Relaxed point defects in ZnSiAs2 (I-42d)

Each is one defect in a periodic cell, named by the atoms that it adds and removes. Nearby atoms may have rearranged, and its site needn't be the most stable one. Unless it was free, the lattice is the bulk crystal's, which may come from another functional.

As in place of one Si atom (As49Si23Zn24, charge +1), relaxed in r2SCAN:
96
Lattice="-8.4084 -8.4084 -5.4632 8.4084 -8.4084 -5.4632 5.6056 -5.6056 10.9264" pbc="T T T"
As 1.477 -15.42 -9.578
Zn 0.037 -13.996 -8.222
As 1.442 -18.207 -6.892
As -4.212 -12.543 -6.836
As 1.407 -12.539 -6.827
Zn 2.821 -14 -5.476
Si 0.003 -11.211 -5.462
Si 5.603 -11.217 -5.475
Zn -2.795 -8.408 -5.464
Zn 2.799 -8.421 -5.464
As 4.286 -18.22 -4.096
As -1.33 -12.617 -4.106
As 4.279 -12.608 -4.094
As -4.27 -9.82 -4.102
As 1.327 -9.813 -4.092
As 6.931 -9.813 -4.111
As -1.329 -7.009 -4.095
As 4.267 -7.003 -4.1
As 1.386 -15.384 -4.033
Zn 8.374 -11.24 -2.76
Si -5.583 -8.39 -2.754
Si 5.583 -8.43 -2.753
Zn 2.826 -16.859 -2.694
Si -0.02 -13.993 -2.705
Si 5.605 -14.02 -2.735
Zn -2.797 -11.214 -2.732
Zn 2.804 -11.209 -2.732
Si -0.001 -8.408 -2.727
Zn -2.802 -5.607 -2.733
Zn 2.791 -5.607 -2.733
As 4.205 -20.954 -1.37
As 4.206 -15.342 -1.362
As 1.409 -12.68 -1.364
As 7.006 -12.697 -1.366
As -1.4 -9.741 -1.367
As 4.206 -9.741 -1.358
As -4.203 -7.08 -1.363
As 1.401 -7.079 -1.367
As 6.965 -7.024 -1.428
As -1.399 -4.138 -1.366
As -1.398 -15.34 -1.347
Zn 5.61 -16.823 0.001
Si 2.802 -14.017 0.005
Si 8.409 -14.023 0.001
Zn -5.581 -11.224 0.02
Zn -0.002 -11.209 0.003
Zn 5.59 -11.241 -0.017
Si -2.798 -8.411 -0.001
Si 2.796 -8.409 0
As 8.409 -8.411 -0.002
Zn -0.001 -5.61 0.001
Zn 5.577 -5.593 0.016
Si 2.8 -2.8 -0.005
As 4.129 -18.221 1.368
As 1.477 -15.418 1.368
As 7.078 -15.419 1.366
As -1.47 -12.614 1.366
As 4.129 -12.619 1.373
As 9.739 -12.615 1.36
As 1.476 -9.813 1.364
As 7.02 -9.847 1.425
As -1.472 -7.011 1.365
As 4.122 -7.006 1.367
As 1.48 -4.207 1.362
Si 2.804 -16.818 2.738
Si 8.414 -16.818 2.729
Zn 0.002 -14.016 2.731
Zn 5.603 -14.025 2.731
Zn 11.214 -14.019 2.729
Si -2.797 -11.216 2.736
Si 2.801 -11.212 2.735
Zn 0 -8.412 2.73
Si 2.8 -5.603 2.742
Si 8.427 -11.235 2.756
Zn 5.582 -8.368 2.764
As 4.204 -15.493 4.1
As 9.809 -15.488 4.092
As 1.405 -12.545 4.097
As 6.999 -12.548 4.1
As -1.402 -9.881 4.093
As 4.206 -9.888 4.095
As 9.806 -9.89 4.114
As 1.402 -6.94 4.097
As 4.211 -4.276 4.093
Si 0.004 -11.208 5.453
Si 5.605 -11.212 5.47
Si 11.219 -11.222 5.467
Zn 2.803 -8.412 5.463
Zn 8.41 -8.411 5.476
Si 5.601 -5.602 5.475
As 1.33 -9.816 6.826
As 6.93 -9.808 6.829
As 4.274 -7.012 6.826
Si 5.602 -8.408 8.198
As 7.007 -7.08 9.555
Zn 5.607 -5.611 10.917
